Relaxed point defects in CuIn2AsSe2 (I-4m2)

Each is one defect in a periodic cell, named by the atoms that it adds and removes. Nearby atoms may have rearranged, and its site needn't be the most stable one. Unless it was free, the lattice is the bulk crystal's, which may come from another functional.

One Se vacancy (As9Cu9In18Se17, charge -2), relaxed in r2SCAN+rVV10:
53
Lattice="-6.2835 -6.2835 -8.7253 -6.2835 6.2835 -8.7253 6.2835 -6.2835 -8.7253" pbc="T T T"
As -6.284 -4.194 -21.771
In -2.08 -6.381 -20.28
In -6.284 -6.267 -20.186
In -6.283 -2.113 -20.2
Se -4.181 -6.324 -18.608
Se -4.166 -2.054 -18.64
Se -8.398 -2.05 -18.638
Cu -3.797 -4.183 -17.685
Cu 0 -8.404 -17.442
Cu 0 -4.181 -17.431
Cu -8.362 0.044 -17.369
Cu -4.21 0.043 -17.376
Se -2.073 -8.381 -16.157
Se -10.491 -0.005 -16.166
Se -2.08 -0.004 -16.169
Se -2.031 -4.189 -16.098
Se -6.284 -0.022 -16.148
In -6.249 -5.736 -15.367
In -6.313 -2.622 -15.298
In -2.143 -6.319 -14.505
In -10.425 -2.061 -14.505
In -2.154 -2.06 -14.51
As -4.378 -6.265 -13.215
As -8.2 -2.108 -13.198
As -4.385 -2.109 -13.21
As 0.008 -6.284 -12.996
As -0.007 -2.089 -12.995
As -8.354 2.079 -13.009
As -4.215 2.084 -13.011
In -4.216 -8.289 -11.585
In -4.183 -4.19 -11.635
In 4.183 -4.199 -11.638
In -4.211 -0.098 -11.564
In 0 -4.188 -11.428
Se -6.284 -4.186 -9.983
Se -2.15 -4.18 -9.934
Se 2.151 -4.178 -9.935
Se -6.284 -0.002 -9.92
Se -2.109 -0.035 -9.889
Se -6.285 4.202 -9.936
Cu -2.49 2.103 -8.963
Cu -6.285 -6.257 -8.726
Cu -2.066 -2.133 -8.62
Cu 2.07 -2.138 -8.611
Se -4.207 -2.099 -7.436
Se -0.001 -2.09 -7.389
Se -4.253 2.097 -7.373
In -4.146 -4.197 -5.854
In -0.002 -4.21 -5.922
In 4.146 -4.198 -5.854
In -4.127 -0.037 -5.787
As -1.887 0.018 -4.504
In -2.064 -2.004 -2.868

One As vacancy (As8Cu9In18Se18, charge -3), relaxed in r2SCAN+rVV10:
53
Lattice="-6.2835 -6.2835 -8.7253 -6.2835 6.2835 -8.7253 6.2835 -6.2835 -8.7253" pbc="T T T"
In -4.805 -4.453 -23.266
In -6.07 -5.667 -20.484
In -6.494 -2.721 -20.49
In -2.09 -10.472 -20.266
In -2.078 -6.219 -20.251
In -2.175 -2.166 -20.27
Se -4.284 -2.102 -18.751
Se -4.12 -6.254 -18.635
Se -8.447 -2.125 -18.644
Cu -4.135 -4.136 -17.45
Cu 0.046 -8.34 -17.374
Cu 0.001 -4.176 -17.418
Cu -0.04 -0.022 -17.379
Se -2.127 -8.281 -16.288
Se -10.432 -0.096 -16.293
Se -6.283 -4.198 -16.225
Se -6.266 0.004 -16.211
Se -2.071 -4.125 -16.14
Se -2.122 0.125 -16.147
In 1.991 -6.395 -14.583
In -2.024 -6.273 -14.602
In -6.274 -2.103 -14.629
In 2.027 -2.107 -14.607
In -1.991 -1.982 -14.591
In -1.483 -10.219 -14.542
As -8.565 2.08 -13.195
As -4.003 2.094 -13.196
As -4.188 -6.307 -13.072
As -8.376 -2.072 -13.077
As -4.166 -2.073 -13.082
As -0.033 -6.521 -12.933
As 0.035 -1.855 -12.94
In 0.001 -4.187 -11.731
In -4.189 -4.189 -11.542
In -4.109 0.061 -11.542
In -4.207 4.114 -11.532
Se -2.07 -4.174 -9.996
Se 2.071 -4.198 -9.996
Se -6.227 0.027 -9.976
Se -2.001 0.007 -10.018
Se -6.339 4.184 -9.982
Se -6.28 -4.179 -9.936
Cu -2.031 -6.275 -8.813
Cu 2.105 -6.308 -8.793
Cu -2.113 -2.069 -8.782
Cu 2.035 -2.103 -8.798
Cu -2.149 2.04 -8.726
Se -0.02 -2.104 -7.488
Se -4.165 -2.222 -7.411
Se -4.212 2.028 -7.414
In -0.001 -4.193 -5.866
In -0.01 -0.005 -5.896
As -2.118 -0.022 -4.348

One As vacancy (As8Cu9In18Se18, charge -1), relaxed in r2SCAN+rVV10:
53
Lattice="-6.2835 -6.2835 -8.7253 -6.2835 6.2835 -8.7253 6.2835 -6.2835 -8.7253" pbc="T T T"
In -2.08 -10.472 -20.278
In -2.123 -6.221 -20.306
In -2.124 -2.17 -20.313
In -6.285 -5.667 -20.186
In -6.282 -2.691 -20.177
Se -4.147 -6.253 -18.637
Se -8.421 -2.097 -18.639
Se -4.142 -2.096 -18.64
Cu -4.187 -8.376 -17.5
Cu -4.117 -4.175 -17.403
Cu 0 -4.181 -17.429
Se -2.094 -8.358 -16.261
Se -10.473 -0.04 -16.268
Se -2.101 -0.039 -16.265
Se -6.283 -4.197 -16.231
Se -6.284 0.001 -16.221
Se -2.032 -4.195 -16.106
In -1.535 -10.491 -14.747
In 1.549 -10.489 -14.745
In -6.278 -6.288 -14.635
In -2.009 -6.339 -14.567
In 2.019 -6.338 -14.566
In -6.287 -2.105 -14.642
In -2.014 -2.055 -14.567
In 2.007 -2.055 -14.568
As -8.612 2.085 -13.243
As -3.95 2.082 -13.245
As -4.177 -6.306 -13.082
As -8.387 -2.081 -13.089
As -4.188 -2.085 -13.089
As 0.005 -6.571 -12.903
As -0.004 -1.802 -12.905
In -4.205 -4.194 -11.552
In -0.001 -4.186 -11.632
In -4.164 0.06 -11.585
In -4.157 4.108 -11.585
Se -2.091 -4.179 -9.982
Se 2.089 -4.178 -9.983
Se -6.284 0.06 -10.027
Se -6.284 4.135 -10.038
Se -6.284 -4.188 -9.947
Se -2.14 0.03 -9.915
Cu -2.095 -6.261 -8.775
Cu 2.092 -6.262 -8.777
Cu -2.098 -2.091 -8.776
Cu -6.28 -2.033 -8.759
Cu -6.29 6.219 -8.764
Cu -2.166 2.105 -8.677
Se -4.186 -2.073 -7.534
Se 0 -2.099 -7.504
Se -4.25 2.088 -7.381
In 0.004 -4.191 -5.89
As -2.097 -0.017 -4.357

One As vacancy (As8Cu9In18Se18, charge -2, atomic moments summing to 0.6 μB), relaxed in r2SCAN+rVV10:
53
Lattice="-6.2835 -6.2835 -8.7253 -6.2835 6.2835 -8.7253 6.2835 -6.2835 -8.7253" pbc="T T T"
In -2.086 -10.478 -20.27
In -2.127 -6.229 -20.281
In -6.257 -5.67 -20.316
In -6.309 -2.704 -20.315
In -2.144 -2.17 -20.285
Se -4.184 -2.102 -18.661
Se -4.158 -6.253 -18.641
Se -8.41 -2.116 -18.648
Cu 0.003 -8.309 -17.445
Cu -4.119 -4.172 -17.409
Cu 0.002 -4.174 -17.419
Cu 0.001 -0.047 -17.434
Se -2.112 -8.349 -16.251
Se -10.445 -0.038 -16.252
Se -6.282 -4.198 -16.224
Se -6.282 0.004 -16.212
Se -2.114 -0.008 -16.242
Se -2.046 -4.18 -16.115
In -1.517 -10.457 -14.692
In 1.513 -10.509 -14.693
In -2.01 -6.324 -14.572
In 1.997 -6.347 -14.57
In -6.276 -2.104 -14.633
In 2.01 -2.064 -14.574
In -1.994 -2.04 -14.572
As -8.607 2.081 -13.22
As -3.962 2.091 -13.219
As -4.184 -6.3 -13.078
As -8.381 -2.084 -13.084
As -4.174 -2.077 -13.084
As -0.009 -6.562 -12.906
As 0.009 -1.812 -12.908
In 0 -4.188 -11.71
In -4.142 0.062 -11.558
In -4.159 4.122 -11.558
In -4.198 -4.187 -11.544
Se -2.074 -4.19 -10.001
Se 2.074 -4.18 -10.001
Se -6.275 0.06 -10.012
Se -6.294 4.158 -10.014
Se -6.284 -4.181 -9.937
Se -2.099 0.019 -9.936
Cu -2.069 -6.276 -8.798
Cu 2.078 -6.265 -8.795
Cu -2.082 -2.102 -8.795
Cu 2.077 -2.096 -8.791
Cu -2.16 2.083 -8.687
Se -4.173 -2.096 -7.517
Se -0.002 -2.105 -7.494
Se -4.233 2.078 -7.391
In 0 -4.192 -5.877
In -0.006 -0.006 -5.901
As -2.111 -0.024 -4.352

One In vacancy (As9Cu9In17Se18, charge -3), loosely relaxed in r2SCAN+rVV10:
53
Lattice="-6.2835 -6.2835 -8.7253 -6.2835 6.2835 -8.7253 6.2835 -6.2835 -8.7253" pbc="T T T"
Cu -6.284 -6.281 -26.128
In -8.23 -4.243 -23.264
In -4.33 -4.245 -23.261
As -6.28 -4.744 -21.585
In -6.282 -2.351 -20.422
In -2.095 -10.431 -20.294
In -2.094 -2.137 -20.292
In -2.138 -6.286 -20.169
Se -4.245 -6.282 -18.772
Se -8.367 -2.132 -18.727
Se -4.199 -2.127 -18.726
Cu -4.161 -8.305 -17.51
Cu -4.157 -4.261 -17.512
Cu -0.007 -8.386 -17.402
Cu -0.003 -4.18 -17.404
Se -6.288 -4.2 -16.269
Se -6.284 -0.006 -16.26
Se -2.097 -8.417 -16.157
Se -2.091 -4.149 -16.154
Se -10.431 -0.004 -16.233
Se -2.137 -0.001 -16.235
In -6.286 -2.115 -14.67
In -2.043 -6.286 -14.616
In -1.949 -2.042 -14.532
In 1.942 -2.045 -14.53
As -4.195 -6.29 -13.09
As -4.195 -2.056 -13.112
As -8.378 -2.05 -13.112
As -8.372 2.049 -13.111
As -4.188 2.043 -13.111
As -0.002 -6.278 -12.976
As -0.006 -1.528 -12.848
In -0.002 -3.926 -11.691
In -4.194 -4.153 -11.57
In -4.189 4.14 -11.567
In -4.148 -0.009 -11.444
Se -6.286 -4.187 -9.961
Se -2.089 -4.161 -10.004
Se 2.085 -4.151 -10
Se -2.04 -0.004 -10.05
Se -6.283 4.196 -9.96
Se -6.285 0.002 -9.914
Cu -2.072 -6.289 -8.827
Cu 2.071 -6.282 -8.827
Cu -2.151 -2.027 -8.795
Cu -2.137 2.018 -8.788
Se -0.012 -2.095 -7.544
Se -4.198 -2.135 -7.43
Se -4.198 2.132 -7.429
In 0 -0.006 -5.951
In 0.004 -4.183 -5.943
In -4.241 -0.002 -5.888
As -2.088 -0.001 -4.364

One In vacancy (As9Cu9In17Se18, charge -2, atomic moments summing to 0.8 μB), loosely relaxed in r2SCAN+rVV10:
53
Lattice="-6.2835 -6.2835 -8.7253 -6.2835 6.2835 -8.7253 6.2835 -6.2835 -8.7253" pbc="T T T"
Cu -6.285 -6.278 -26.128
In -4.334 -4.25 -23.264
In -8.227 -4.248 -23.265
As -6.281 -4.741 -21.574
In -6.282 -2.345 -20.422
In -2.099 -10.435 -20.289
In -2.097 -2.132 -20.289
In -2.131 -6.285 -20.206
Se -4.208 -6.279 -18.739
Se -8.367 -2.128 -18.726
Se -4.201 -2.121 -18.722
Cu -4.144 -8.306 -17.506
Cu -4.144 -4.255 -17.503
Cu -0.003 -8.382 -17.415
Cu -0.002 -4.179 -17.416
Se -6.288 -4.196 -16.261
Se -6.285 -0.009 -16.262
Se -2.083 -8.417 -16.163
Se -2.081 -4.149 -16.161
Se -10.434 -0.004 -16.234
Se -2.136 0 -16.235
In -6.289 -2.107 -14.667
In -2.046 -6.285 -14.614
In -1.947 -2.036 -14.534
In 1.935 -2.039 -14.533
As -4.194 -6.291 -13.09
As -8.387 -2.062 -13.118
As -4.191 -2.07 -13.118
As -8.379 2.061 -13.116
As -4.184 2.053 -13.117
As -0.002 -6.278 -12.979
As -0.007 -1.529 -12.837
In -0.003 -3.93 -11.691
In -4.192 -4.16 -11.564
In -4.189 4.143 -11.564
In -4.158 -0.01 -11.482
Se -6.287 -4.19 -9.963
Se -2.088 -4.165 -9.998
Se 2.082 -4.155 -9.997
Se -2.08 -0.005 -10.017
Se -6.285 4.202 -9.962
Se -6.286 0.004 -9.92
Cu -2.073 -6.29 -8.826
Cu 2.07 -6.281 -8.826
Cu -2.146 -2.031 -8.784
Cu -2.147 2.02 -8.785
Se -0.002 -2.106 -7.533
Se -4.203 -2.135 -7.439
Se -4.205 2.133 -7.437
In 0.002 -4.2 -5.94
In -4.24 -0.002 -5.888
In -0.001 -0.01 -5.945
As -2.091 0 -4.365

One interstitial Se atom (As9Cu9In18Se19, charge -2), relaxed in r2SCAN+rVV10:
55
Lattice="-6.2835 -6.2835 -8.7253 -6.2835 6.2835 -8.7253 6.2835 -6.2835 -8.7253" pbc="T T T"
As -6.289 -4.191 -21.834
In -6.233 -6.277 -20.29
In -2.09 -6.284 -20.251
In -6.233 -2.115 -20.28
In -2.096 -2.095 -20.254
In -2.09 -10.469 -20.237
Se -4.183 -6.267 -18.661
Se -8.38 -2.105 -18.73
Se -4.182 -2.1 -18.654
Cu -4.247 -4.191 -17.452
Cu -8.378 -0.056 -17.466
Cu -4.174 -8.357 -17.449
Cu -0.02 -8.37 -17.436
Cu -0.02 -0.008 -17.443
Se -2.095 -4.189 -16.419
Se -10.467 0.017 -16.272
Se -6.284 0.01 -16.276
Se -2.099 -8.353 -16.205
Se -6.319 -4.192 -16.214
Se -2.098 -0.016 -16.209
In -10.404 -2.031 -14.662
In -6.347 -2.04 -14.666
In -2.087 -6.217 -14.617
In -2.1 -2.157 -14.625
As -4.341 -6.375 -13.11
As 0.159 -6.384 -13.108
As -8.373 -2.103 -13.059
As -4.348 -1.994 -13.114
As 0.156 -2.003 -13.123
As -8.373 2.093 -13.097
As -4.185 2.094 -13.105
Se -2.095 -4.184 -12.988
In -4.241 0.015 -11.555
In -4.244 4.175 -11.559
In -4.217 -4.185 -11.512
In 0.026 -4.193 -11.515
Se -2.093 0.007 -10.007
Se -6.322 -4.186 -9.898
Se 2.135 -4.175 -9.905
Se -6.289 0.009 -9.926
Se -6.293 4.184 -9.931
Se -2.094 -4.187 -9.727
Cu -2.097 2.087 -8.762
Cu 2.115 -6.283 -8.734
Cu -2.098 -2.037 -8.732
Cu -6.228 2.097 -8.723
Se -4.187 -2.101 -7.537
Se -0.004 -2.105 -7.547
Se -4.157 2.097 -7.484
In -4.194 -4.188 -5.938
In 0.011 -4.192 -5.945
In 4.188 -4.187 -5.941
In -0.061 -0.058 -5.933
In -4.122 -0.049 -5.931
As -2.091 0.014 -4.329

One interstitial Se atom (As9Cu9In18Se19, charge -1, atomic moments summing to 0.7 μB), relaxed in r2SCAN+rVV10:
55
Lattice="-6.2835 -6.2835 -8.7253 -6.2835 6.2835 -8.7253 6.2835 -6.2835 -8.7253" pbc="T T T"
As -6.285 -4.2 -21.822
In -2.093 -10.468 -20.279
In -6.254 -2.105 -20.282
In -2.092 -6.273 -20.248
In -2.094 -2.105 -20.245
Se -4.198 -6.284 -18.683
Se -8.375 -2.097 -18.708
Se -4.192 -2.09 -18.669
Cu -4.183 -8.357 -17.453
Cu -4.268 -4.196 -17.495
Cu -0.01 -8.371 -17.44
Cu -8.371 -0.059 -17.426
Cu -0.006 -0.007 -17.445
Se -2.102 -4.188 -16.476
Se -2.098 -8.387 -16.232
Se -6.32 -4.189 -16.229
Se -10.476 0 -16.239
Se -6.266 0.006 -16.243
Se -2.095 0.017 -16.236
In -2.071 -6.235 -14.72
In -10.438 -2.078 -14.653
In -6.337 -2.07 -14.656
In -2.119 -2.138 -14.725
As -4.264 -6.304 -13.095
As 0.111 -6.336 -13.101
Se -2.095 -4.186 -13.053
As -8.386 -2.078 -13.073
As 0.078 -2.077 -13.109
As -4.299 -2.042 -13.102
As -8.376 2.096 -13.093
As -4.19 2.103 -13.092
In -4.221 0.006 -11.554
In 0.02 -0.019 -11.564
In -4.212 4.201 -11.555
In -4.216 -4.17 -11.415
In 0.024 -4.211 -11.419
Se -2.096 0.005 -9.987
Se -6.348 -4.185 -9.896
Se 2.158 -4.176 -9.902
Se -6.283 -0.004 -9.942
Se -6.277 4.197 -9.946
Se -2.093 -4.181 -9.712
Cu -6.222 2.096 -8.763
Cu -2.1 2.09 -8.764
Cu 2.108 -6.284 -8.737
Cu -2.081 -2.024 -8.693
Se -4.192 -2.097 -7.516
Se 0.018 -2.087 -7.505
Se -4.165 2.09 -7.502
In -4.193 -4.19 -5.928
In 0.007 -4.189 -5.928
In 4.186 -4.188 -5.917
In -4.132 -0.025 -5.926
In -0.029 -0.013 -5.917
As -2.084 -0.011 -4.34

One interstitial As atom (As10Cu9In18Se18, charge +1), relaxed in r2SCAN+rVV10:
55
Lattice="-6.2835 -6.2835 -8.7253 -6.2835 6.2835 -8.7253 6.2835 -6.2835 -8.7253" pbc="T T T"
Cu -6.29 -6.25 -26.119
In -8.366 -4.198 -23.236
In -4.22 -4.193 -23.229
As -6.296 -4.193 -21.663
In -2.065 -10.47 -20.243
In -6.266 -2.044 -20.127
Se -8.556 -1.957 -18.664
Se -4.006 -1.985 -18.669
Se -4.003 -6.368 -18.65
As -6.34 -4.167 -18.291
Cu -3.999 -4.175 -17.548
Cu -4.121 -8.417 -17.41
Cu -0.01 -8.402 -17.389
Se -6.27 0.031 -16.273
Se -2.013 -4.188 -16.172
Se -10.506 0.054 -16.151
Se -2.073 -8.429 -16.143
Se -2.07 0.038 -16.143
Se -5.969 -4.199 -15.922
In -2.102 -6.316 -14.609
In -10.503 -2.057 -14.619
In -2.099 -2.07 -14.6
In -6.294 -1.919 -14.577
As -4.202 -6.288 -13.061
As -8.391 -2.109 -13.093
As -4.205 -2.105 -13.062
As -8.342 2.093 -13.056
As -0.009 -6.299 -13.039
As -0.009 -2.047 -13.026
As -4.23 2.077 -13.038
In -8.272 4.215 -11.553
In -4.225 -4.197 -11.508
In 0.001 -4.178 -11.54
In -8.281 -0.023 -11.549
In -4.306 -0.034 -11.52
In -4.308 4.195 -11.535
In 0.009 -0.032 -11.358
Se -2.105 -4.193 -9.953
Se 2.107 -4.179 -9.956
Se -6.293 -4.182 -9.914
Se -2.283 -0.154 -9.907
Se -6.301 -0.031 -9.882
Se -6.294 4.229 -9.882
Cu -2.418 2.089 -9.053
Cu -6.27 2.096 -8.753
Cu -2.149 -6.22 -8.657
Cu 2.164 -6.227 -8.689
Cu -2.138 -2.181 -8.634
Se 0.022 -2.142 -7.541
Se -4.229 2.098 -7.464
Se -4.223 -2.154 -7.426
In 0.002 -4.202 -5.914
In -4.216 -0.036 -5.901
In -0.013 -0.189 -5.844
As -2.111 0.02 -4.366

One interstitial As atom (As10Cu9In18Se18, charge +3), loosely relaxed in r2SCAN+rVV10:
55
Lattice="-6.2835 -6.2835 -8.7253 -6.2835 6.2835 -8.7253 6.2835 -6.2835 -8.7253" pbc="T T T"
As -6.293 -4.164 -21.793
In -2.079 -10.47 -20.223
In -2.115 -2.122 -20.246
Se -4.143 -6.399 -18.676
Se -4.262 -2.013 -18.656
Se -8.435 -1.907 -18.7
As -6.29 -4.151 -18.535
Cu -4.192 -4.248 -17.455
Cu -8.418 -4.077 -17.509
Cu -0.005 -12.522 -17.426
Cu -0.006 -8.384 -17.427
Cu -4.194 0.046 -17.381
Se -2.109 -4.182 -16.285
Se -2.07 -8.373 -16.209
Se -10.504 0.044 -16.212
Se -6.306 0.044 -16.218
Se -2.094 0.018 -16.23
Se -6.301 -4.167 -15.96
In -2.156 -6.264 -14.678
In -10.417 -2.07 -14.688
In -2.137 -2.087 -14.687
In -6.266 -1.891 -14.494
As -0.009 -6.108 -13.206
As 0.008 -2.203 -13.204
As -8.387 2.09 -13.073
As -4.197 2.135 -13.073
As -4.177 -6.231 -13.042
As -8.399 -2.097 -13.05
As -4.141 -2.049 -13.031
In -0.065 -8.176 -11.7
In 0.059 -0.144 -11.682
In -0.003 -4.158 -11.476
In -4.212 -4.145 -11.49
In -8.299 0.007 -11.527
In -4.187 0.065 -11.518
In -4.29 4.221 -11.534
Se -6.29 -4.168 -9.92
Se 2.093 -4.181 -9.928
Se -2.098 -4.122 -9.925
Se -6.245 -0.016 -9.921
Se -2.04 -0.024 -9.93
Se -6.341 4.252 -9.921
Cu -6.302 2.117 -8.812
Cu -2.138 -6.168 -8.649
Cu 2.124 -2.152 -8.634
Cu -2.111 -2.078 -8.634
Se -4.195 2.137 -7.573
Se -4.209 -2.065 -7.498
Se 0.004 -2.09 -7.491
In -4.149 0.047 -5.969
In -4.188 -4.151 -5.904
In -0.009 -4.168 -5.886
In 4.171 -4.186 -5.905
In -0.025 -0.161 -5.762
As -2.153 -0.001 -4.303

One interstitial As atom (As10Cu9In18Se18, charge -1), loosely relaxed in r2SCAN+rVV10:
55
Lattice="-6.2835 -6.2835 -8.7253 -6.2835 6.2835 -8.7253 6.2835 -6.2835 -8.7253" pbc="T T T"
As -6.206 -4.187 -21.853
In -6.194 -6.326 -20.356
In -2.075 -6.299 -20.28
In -2.084 -2.076 -20.279
Se -4.149 -6.337 -18.695
Se -8.144 -2.002 -18.654
Se -4.142 -2.045 -18.686
Cu -4.162 -4.196 -17.678
Cu -0.631 -4.195 -17.601
Cu -4.134 -8.394 -17.393
Cu -12.516 0.011 -17.399
Cu -4.129 0.023 -17.404
Se -10.367 -0.018 -16.257
Se -2.038 -8.364 -16.171
Se -2.039 -0.034 -16.169
Se -6.171 -0.028 -16.107
Se -2.35 -4.221 -16.034
Se -8.174 -4.205 -15.869
As -5.747 -4.217 -15.938
In -10.129 -2.245 -14.825
In -2.056 -10.484 -14.62
In -1.979 -6.341 -14.482
In -5.993 -2.108 -14.459
In -1.957 -2.088 -14.518
In -5.976 -6.296 -14.408
As 0.279 -6.238 -13.195
As 0.27 -2.129 -13.181
As -8.346 2.097 -13.073
As -4.151 2.069 -13.059
As -8.203 -2.077 -13.041
As -3.968 -6.479 -12.777
As -3.968 -2.053 -12.844
In 0.119 -8.326 -11.644
In 0.15 -4.19 -11.568
In -8.255 -4.189 -11.511
In -4.014 -4.247 -11.443
In -4.131 0.072 -11.388
In -4.109 3.952 -11.255
Se -1.947 0.066 -9.964
Se -6.171 -4.186 -9.9
Se 2.209 -4.184 -9.92
Se -1.877 -4.132 -9.895
Se -6.327 -0.014 -9.926
Se -6.36 4.209 -9.905
Cu -2.947 2.216 -9.266
Cu -1.958 -6.216 -8.663
Cu -6.235 -2.095 -8.679
Cu -1.963 -2.017 -8.694
Se -4.851 2.119 -7.7
Se -4.087 -2.062 -7.538
Se 0.099 -2.041 -7.394
In -3.84 0.17 -6.126
In -4.109 -4.182 -5.963
In 0.037 -4.176 -5.893
As -1.937 -0.012 -4.313

One interstitial As atom (As10Cu9In18Se18, charge +2, atomic moments summing to 0.6 μB), relaxed in r2SCAN+rVV10:
55
Lattice="-6.2835 -6.2835 -8.7253 -6.2835 6.2835 -8.7253 6.2835 -6.2835 -8.7253" pbc="T T T"
As -6.295 -4.19 -21.704
In -2.028 -6.296 -20.258
In -2.038 -2.095 -20.258
In -2.069 -10.474 -20.223
Se -4.111 -1.999 -18.652
Se -4.094 -6.377 -18.645
Se -8.462 -1.957 -18.641
As -6.336 -4.175 -18.267
Cu -4.036 -4.192 -17.504
Cu -0.004 -12.53 -17.399
Cu -4.137 -8.426 -17.379
Cu -0.009 -8.396 -17.402
Se -2.07 -8.414 -16.164
Se -2.024 -4.195 -16.209
Se -10.499 0.038 -16.175
Se -6.26 0.033 -16.236
Se -2.069 0.02 -16.162
Se -6.001 -4.2 -15.874
In 2.075 -10.475 -14.552
In -2.123 -6.305 -14.629
In -10.475 -2.073 -14.647
In -2.121 -2.09 -14.628
In -2.094 2.084 -14.554
In -6.293 -1.895 -14.517
As -0.008 -6.226 -13.099
As -8.409 -2.11 -13.064
As -0.006 -2.133 -13.096
As -8.366 2.087 -13.054
As -4.183 -6.285 -13.033
As -4.182 -2.101 -13.035
As -4.206 2.084 -13.035
In 0.01 -8.275 -11.533
In -4.221 -4.193 -11.485
In 0.003 -4.182 -11.495
In 0.023 -0.093 -11.512
In -4.257 -0.013 -11.508
In -4.272 4.186 -11.515
Se -6.293 -4.179 -9.906
Se -2.1 -4.183 -9.929
Se 2.104 -4.181 -9.932
Se -2.169 -0.128 -9.897
Se -6.291 -0.032 -9.899
Se -6.301 4.242 -9.898
Cu -2.39 2.099 -8.996
Cu -6.285 2.103 -8.797
Cu 2.156 -6.229 -8.667
Cu -2.125 -6.204 -8.625
Cu -2.126 -2.17 -8.612
Se 0.02 -2.14 -7.504
Se -4.246 2.097 -7.5
Se -4.221 -2.132 -7.45
In 0.003 -4.2 -5.881
In -4.194 -0.019 -5.925
In -0.015 -0.216 -5.78
As -2.133 0.009 -4.332

One interstitial In atom (As9Cu9In19Se18, charge +3), relaxed in r2SCAN+rVV10:
55
Lattice="-6.2835 -6.2835 -8.7253 -6.2835 6.2835 -8.7253 6.2835 -6.2835 -8.7253" pbc="T T T"
As -6.284 -4.235 -21.88
In -6.29 -6.185 -20.181
In -2.086 -6.189 -20.176
Se -4.192 -2.074 -18.943
Se -8.376 -2.084 -18.722
Se -4.191 -6.289 -18.601
Cu -4.211 -4.183 -17.544
Cu -4.184 -8.364 -17.357
Cu 0.01 -8.389 -17.428
Se -2.072 -8.38 -16.234
Se -6.355 -4.111 -16.216
Se -2.038 -4.108 -16.21
Se -6.352 -0.08 -16.199
Se -2.027 -0.082 -16.197
Se -10.468 -0.031 -16.238
In -4.186 -2.091 -16.101
In -6.258 -6.296 -14.654
In -2.117 -6.296 -14.651
In -6.598 -2.104 -14.396
In -1.78 -2.101 -14.391
As 0.005 -6.232 -13.151
As -4.189 -6.271 -13.098
As -4.191 -2.085 -13.136
As -8.382 2.045 -13.148
As -4.197 2.088 -13.096
As -8.568 -2.094 -12.854
As 0.196 -2.092 -12.858
In -0.126 -8.375 -11.71
In -4.192 4.193 -11.566
In -0.004 -4.282 -11.452
In -4.191 -4.209 -11.532
In -4.191 0.03 -11.523
In 4.19 -4.285 -11.447
Se -6.29 4.194 -9.996
Se -6.268 -4.181 -9.923
Se -2.112 -4.168 -9.926
Se 2.092 -4.165 -9.867
Se -6.269 -0.018 -9.916
Se -2.109 -0.004 -9.921
Cu -6.237 -6.296 -8.795
Cu -2.135 -6.286 -8.804
Cu 2.093 -6.259 -8.783
Cu -6.253 2.106 -8.807
Cu -2.152 2.113 -8.809
Cu -2.098 -2.088 -8.713
Se -4.185 -2.096 -7.523
Se -0.016 -2.091 -7.517
Se -4.201 2.12 -7.52
In -4.189 -4.197 -5.974
In -4.184 0.003 -5.971
In 0.02 -4.174 -5.927
In 4.157 -4.179 -5.924
In -4.184 4.184 -5.932
As -2.093 0.049 -4.421
In -1.973 -2.095 -2.982

One interstitial In atom (As9Cu9In19Se18, charge +1), relaxed in r2SCAN+rVV10:
55
Lattice="-6.2835 -6.2835 -8.7253 -6.2835 6.2835 -8.7253 6.2835 -6.2835 -8.7253" pbc="T T T"
As -6.292 -4.164 -21.797
In -2.086 -10.456 -20.2
In -6.271 -6.191 -20.171
In -2.092 -6.215 -20.219
In -6.292 -2.128 -20.179
In -2.107 -2.14 -20.212
Se -8.47 -2.022 -18.737
Se -4.168 -6.255 -18.571
Se -4.191 -2.095 -18.575
Cu -5.11 -4.188 -17.914
Cu -4.191 -8.363 -17.352
Cu -4.187 0.019 -17.361
Se -6.333 0.014 -16.257
Se -2.05 -8.344 -16.221
Se -6.883 -4.174 -16.237
Se -10.489 -0.004 -16.187
Se -2.051 -0.002 -16.216
Se -1.276 -4.168 -15.912
In -3.959 -4.154 -15.602
In -2.083 -10.457 -14.662
In -6.379 -2.049 -14.654
In -10.427 -2.081 -14.589
In -1.877 -6.372 -14.518
In -1.859 -1.968 -14.503
As -4.183 -6.223 -13.213
As -4.167 -2.09 -13.197
As -4.203 2.124 -13.16
As -8.388 2.107 -13.09
As -8.372 -2.058 -12.99
As 0.12 -6.299 -12.91
As 0.145 -2.027 -12.904
In -4.228 -8.318 -11.651
In -4.188 -4.162 -11.581
In -4.217 0.009 -11.643
In 0.022 -4.165 -11.436
Se -2.17 -0.051 -10.013
Se -6.241 -0.016 -9.989
Se -6.25 4.247 -9.991
Se -6.24 -4.171 -9.949
Se -2.135 -4.174 -9.948
Se 2.128 -4.169 -9.854
Cu -5.955 2.116 -8.983
Cu -2.434 2.099 -9.043
Cu -6.261 -6.255 -8.721
Cu -2.152 -6.258 -8.72
Cu -6.257 -2.089 -8.727
Cu -2.154 -2.099 -8.718
Se -4.206 -2.072 -7.462
Se -0.051 -2.076 -7.531
Se -4.155 2.1 -7.424
In -4.203 -4.182 -5.904
In -0.027 -4.175 -5.948
In -4.162 -0.003 -5.86
In -0.122 -0.018 -5.925
As -2.109 -0.011 -4.256
